Relaxed structures from a DFT study of cleavage through a sheet of interstitial H in the (111) plane of Si (Fd-3m); 15.61 H per nm² or 2 per primitive cell of the plane, neutral cell, cut between atomic planes 2.36 Å apart

They can include metastable forms, forms that only their symmetry keeps from distorting, and reference structures, such as a clean host or a free molecule. Many lattices were held, and may come from another functional. Learned potentials proposed many of the starting structures, and made any amorphous part.

A slab (2 H and 12 Si atoms), relaxed in r2SCAN with the first 4 atoms held:
14
Lattice="3.8467 0 0 1.9233 3.3313 0 0 0 29" pbc="T T F"
Si 3.846 0.001 12.531
Si 1.923 1.111 13.316
Si 1.923 1.111 15.672
Si 3.846 2.222 16.457
H 1.923 1.111 4.789
Si 1.923 1.111 6.282
Si 3.846 2.222 7.04
Si 3.846 2.222 9.393
Si 3.846 0.001 10.177
Si 3.846 2.222 18.811
Si 3.846 0.001 19.595
Si 3.846 0.001 21.948
Si 1.923 1.111 22.706
H 1.923 1.111 24.2

A periodic cell of the crystal with a sheet of the guest (Si6H), relaxed in r2SCAN with its height free:
{"group": "C2/m", "cell": {"a": 6.663, "b": 3.847, "c": 22.087, "beta": 90.0}, "sites": [["H", "4i", 0.0034, 0.5, 0.4395], ["Si", "4i", 0.0005, 0.5, 0.0533], ["Si", "4i", 0.002, 0.5, 0.3719], ["Si", "4i", 0.1654, 0, 0.8046], ["Si", "4i", 0.166, 0, 0.9112], ["Si", "4i", 0.1681, 0, 0.231], ["Si", "4i", 0.1685, 0, 0.3376]]}

A periodic cell of the crystal with a sheet of the guest (Si6H), relaxed in r2SCAN with its height free:
{"group": "P-3m1", "cell": {"a": 3.847, "c": 21.944}, "sites": [["H", "2c", 0, 0, 0.0578], ["Si", "2c", 0, 0, 0.1259], ["Si", "2c", 0, 0, 0.4463], ["Si", "2d", "1/3", "2/3", 0.3034], ["Si", "2d", "1/3", "2/3", 0.4107], ["Si", "2d", "1/3", "2/3", 0.7324], ["Si", "2d", "1/3", "2/3", 0.8396]]}

A periodic cell of the crystal with a sheet of the guest (Si6H), relaxed in r2SCAN with its height free:
{"group": "P-3m1", "cell": {"a": 3.847, "c": 22.011}, "sites": [["H", "2c", 0, 0, 0.4409], ["Si", "2c", 0, 0, 0.0535], ["Si", "2c", 0, 0, 0.373], ["Si", "2d", "1/3", "2/3", 0.2317], ["Si", "2d", "1/3", "2/3", 0.3386], ["Si", "2d", "1/3", "2/3", 0.8039], ["Si", "2d", "1/3", "2/3", 0.9109]]}
